Relaxed crystal structures

LuMoO4F (P21/c), relaxed in HSE06:
{"group": "P2_1/c", "cell": {"a": 5.155, "b": 12.171, "c": 6.585, "beta": 113.19}, "sites": [["Lu", "4e", 0.1401, 0.051, 0.2998], ["Mo", "4e", 0.4209, 0.1434, 0.87], ["O", "4e", 0.19, 0.0658, 0.9614], ["O", "4e", 0.4974, 0.0689, 0.6638], ["O", "4e", 0.7363, 0.1523, 0.093], ["O", "4e", 0.3076, 0.2773, 0.7965], ["F", "4e", 0.9582, 0.098, 0.5369]]}

AlMoO4F (C2/c), relaxed in HSE06:
{"group": "C2/c", "cell": {"a": 7.151, "b": 8.432, "c": 7.123, "beta": 114.65}, "sites": [["Al", "4b", 0, 0.5, 0], ["Mo", "4e", 0, 0.1577, 0.25], ["F", "4e", 0, 0.5498, 0.25], ["O", "8f", 0.2155, 0.0389, 0.3888], ["O", "8f", 0.0476, 0.2842, 0.0815]]}

Rb2NaMoO3F3 (R3m), no spin, relaxed in HSE06:
{"group": "R3m", "cell": {"a": 6.063, "c": 15.03}, "sites": [["Mo", "3a", 0, 0, 0.024], ["Na", "3a", 0, 0, 0.5081], ["Rb", "3a", 0, 0, 0.2622], ["Rb", "3a", 0, 0, 0.7625], ["O", "9b", 0.1484, 0.8516, 0.0757], ["F", "9b", 0.8538, 0.1462, 0.9273]]}

BaMoO3F2 (P-1), relaxed in HSE06:
{"group": "P-1", "cell": {"a": 5.477, "b": 6.099, "c": 7.747, "alpha": 103.75, "beta": 113.93, "gamma": 87.92}, "sites": [["Ba", "2i", 0.3317, 0.2532, 0.701], ["Mo", "2i", 0.1824, 0.2343, 0.1991], ["O", "2i", 0.0742, 0.4672, 0.3151], ["O", "2i", 0.4734, 0.1794, 0.3804], ["O", "2i", 0.305, 0.3423, 0.0591], ["F", "2i", 0.8119, 0.1205, -0.0374], ["F", "2i", -0.0032, 1.0394, 0.3105]]}

ScMoO4F (P4/nmm), relaxed in HSE06:
{"group": "P4/nmm", "origin": 2, "cell": {"a": 7.078, "c": 4.146}, "sites": [["Sc", "2c", 0.25, 0.25, 0.2569], ["Mo", "2a", 0.75, 0.25, 0], ["O", "8i", 0.25, 0.5444, 0.2347], ["F", "2c", 0.25, 0.25, 0.7477]]}

ScMoO4F (C2/c), relaxed in HSE06:
{"group": "C2/c", "cell": {"a": 7.993, "b": 8.433, "c": 7.929, "beta": 118.29}, "sites": [["Sc", "4b", 0, 0.5, 0], ["Mo", "4e", 0, 0.1369, 0.25], ["F", "4e", 0, 0.5528, 0.25], ["O", "8f", 0.2041, 0.0183, 0.357], ["O", "8f", 0.0092, 0.2602, 0.0772]]}

ScMoO4F (Pnma), relaxed in HSE06:
{"group": "Pnma", "cell": {"a": 12.367, "b": 5.796, "c": 7.23}, "sites": [["Sc", "4c", 0.0608, 0.25, 0.334], ["Mo", "4c", 0.3444, 0.25, 0.53], ["F", "4b", 0, 0, 0.5], ["O", "8d", 0.1231, 0.9957, 0.1586], ["O", "4c", 0.2059, 0.25, 0.48], ["O", "4c", 0.4189, 0.25, 0.3245]]}
